Relaxed crystal structures

Fe3PtN (Pm-3m), relaxed in r2SCAN:
{"group": "Pm-3m", "cell": {"a": 3.847}, "sites": [["Fe", "3c", 0, 0.5, 0.5], ["Pt", "1a", 0, 0, 0], ["N", "1b", 0.5, 0.5, 0.5]]}

Fe3Ni3Pt2 (Pmmm), relaxed in r2SCAN:
{"group": "Pmmm", "cell": {"a": 3.664, "b": 3.684, "c": 7.379}, "sites": [["Fe", "1a", 0, 0, 0], ["Fe", "2s", 0.5, 0, 0.2535], ["Ni", "1c", 0, 0, 0.5], ["Ni", "1f", 0.5, 0.5, 0], ["Ni", "1h", 0.5, 0.5, 0.5], ["Pt", "2r", 0, 0.5, 0.2533]]}

Fe2Pt3Al (Cmmm), relaxed in r2SCAN:
{"group": "Cmmm", "cell": {"a": 3.93, "b": 11.83, "c": 7.255}, "sites": [["Fe", "2a", 0, 0, 0], ["Fe", "2d", 0, 0, 0.5], ["Fe", "4i", 0, 0.3319, 0], ["Pt", "4l", 0, 0.5, 0.2522], ["Pt", "8n", 0, 0.1665, 0.2607], ["Al", "4j", 0, 0.3368, 0.5]]}

Fe2Pt3Al (P4/mmm), relaxed in r2SCAN:
{"group": "P4/mmm", "cell": {"a": 2.776, "c": 10.928}, "sites": [["Al", "1a", 0, 0, 0], ["Pt", "2h", 0.5, 0.5, 0.1587], ["Fe", "2g", 0, 0, 0.3333], ["Pt", "1d", 0.5, 0.5, 0.5]]}

Fe7PtN2 (Fm-3m), relaxed in r2SCAN:
{"group": "Fm-3m", "cell": {"a": 7.642}, "sites": [["Fe", "4a", 0, 0, 0], ["Fe", "24d", 0, 0.25, 0.25], ["Pt", "4b", 0.5, 0.5, 0.5], ["N", "8c", 0.25, 0.25, 0.25]]}

Fe7PtN2 (P4/mmm), relaxed in r2SCAN:
{"group": "P4/mmm", "cell": {"a": 3.826, "c": 7.608}, "sites": [["Pt", "1a", 0, 0, 0], ["Fe", "1b", 0, 0, 0.5], ["Fe", "1c", 0.5, 0.5, 0], ["Fe", "1d", 0.5, 0.5, 0.5], ["Fe", "4i", 0, 0.5, 0.2577], ["N", "2h", 0.5, 0.5, 0.2497]]}

Fe3Pt4Al (Pmmm), relaxed in r2SCAN:
{"group": "Pmmm", "cell": {"a": 3.661, "b": 3.923, "c": 7.813}, "sites": [["Fe", "1a", 0, 0, 0], ["Fe", "2r", 0, 0.5, 0.2393], ["Pt", "1f", 0.5, 0.5, 0], ["Pt", "1h", 0.5, 0.5, 0.5], ["Pt", "2s", 0.5, 0, 0.2505], ["Al", "1c", 0, 0, 0.5]]}
